Relaxed crystal structures

YCuW2O8 (P2/c), relaxed in r2SCAN+rVV10:
{"group": "P2/c", "cell": {"a": 4.984, "b": 5.773, "c": 10.806, "beta": 112.72}, "sites": [["Y", "2e", 0, 0.2007, 0.25], ["Cu", "2f", 0.5, 0.7864, 0.25], ["W", "4g", 0.235, 0.3197, 0.9836], ["O", "4g", 0.1443, 0.4232, 0.6165], ["O", "4g", 0.209, 0.1208, 0.1056], ["O", "4g", 0.2723, 0.1306, 0.8595], ["O", "4g", 0.3565, 0.3841, 0.4084]]}
